Relaxed structures from a DFT study of the reaction Al(CH3)3* → Al(CH3)2* + CH3* on Mo(110) precovered with 10.7 F per nm²

They can include metastable forms and reference structures, such as a clean host or a free molecule. Learned potentials proposed many of the starting structures, and made any amorphous part.

A slab (F12Mo64), relaxed in rev-vdW-DF2 with the first 32 atoms held:
76
Lattice="10.9074 0 0 -3.6358 10.2836 0 0 0 25" pbc="T T F"
Mo 0 0 6
Mo 2.727 0 6
Mo 5.454 0 6
Mo 8.181 0 6
Mo -0.909 2.571 6
Mo 1.818 2.571 6
Mo 4.545 2.571 6
Mo 7.272 2.571 6
Mo -1.818 5.142 6
Mo 0.909 5.142 6
Mo 3.636 5.142 6
Mo 6.363 5.142 6
Mo -2.727 7.713 6
Mo 0 7.713 6
Mo 2.727 7.713 6
Mo 5.454 7.713 6
Mo 0.909 1.285 8.226
Mo 3.636 1.285 8.226
Mo 6.363 1.285 8.226
Mo 9.089 1.285 8.226
Mo 0 3.856 8.226
Mo 2.727 3.856 8.226
Mo 5.454 3.856 8.226
Mo 8.181 3.856 8.226
Mo -0.909 6.427 8.226
Mo 1.818 6.427 8.226
Mo 4.545 6.427 8.226
Mo 7.272 6.427 8.226
Mo -1.818 8.998 8.226
Mo 0.909 8.998 8.226
Mo 3.636 8.998 8.226
Mo 6.363 8.998 8.226
Mo 5.453 0.013 10.437
Mo -0.897 2.559 10.426
Mo 4.552 2.596 10.445
Mo -1.803 5.148 10.434
Mo 3.638 5.161 10.414
Mo -2.711 7.713 10.441
Mo 2.726 7.731 10.421
Mo 5.451 7.722 10.422
Mo -3.617 10.267 10.413
Mo 2.707 0.014 10.541
Mo 8.141 0.016 10.457
Mo 1.793 2.587 10.54
Mo 7.244 2.59 10.506
Mo 6.378 5.143 10.464
Mo 0.895 5.146 10.561
Mo -0.009 7.725 10.561
Mo 9.157 1.212 12.506
Mo 4.47 6.508 12.531
Mo 6.332 8.93 12.519
Mo 3.691 1.264 12.613
Mo 8.246 3.817 12.6
Mo 7.216 6.396 12.57
Mo 0.958 8.979 12.604
Mo 3.663 9.041 12.605
Mo 6.23 1.286 12.747
Mo 2.854 3.883 12.689
Mo 5.294 3.938 12.712
Mo 1.954 6.474 12.708
Mo 0.672 1.226 12.798
Mo -0.194 3.855 12.766
Mo -1.077 6.4 12.752
Mo -2.002 8.934 12.808
F 8.026 2.147 14.009
F 2.713 2.329 14.109
F 7.057 4.79 14.062
F -0.136 10.004 14.063
F 1.943 4.966 14.196
F 1.144 7.615 14.221
F 0.184 2.584 14.346
F 5.504 2.588 14.296
F 2.965 10.123 14.27
F -0.627 5.181 14.35
F -1.542 7.671 14.369
F -2.657 10.203 14.374
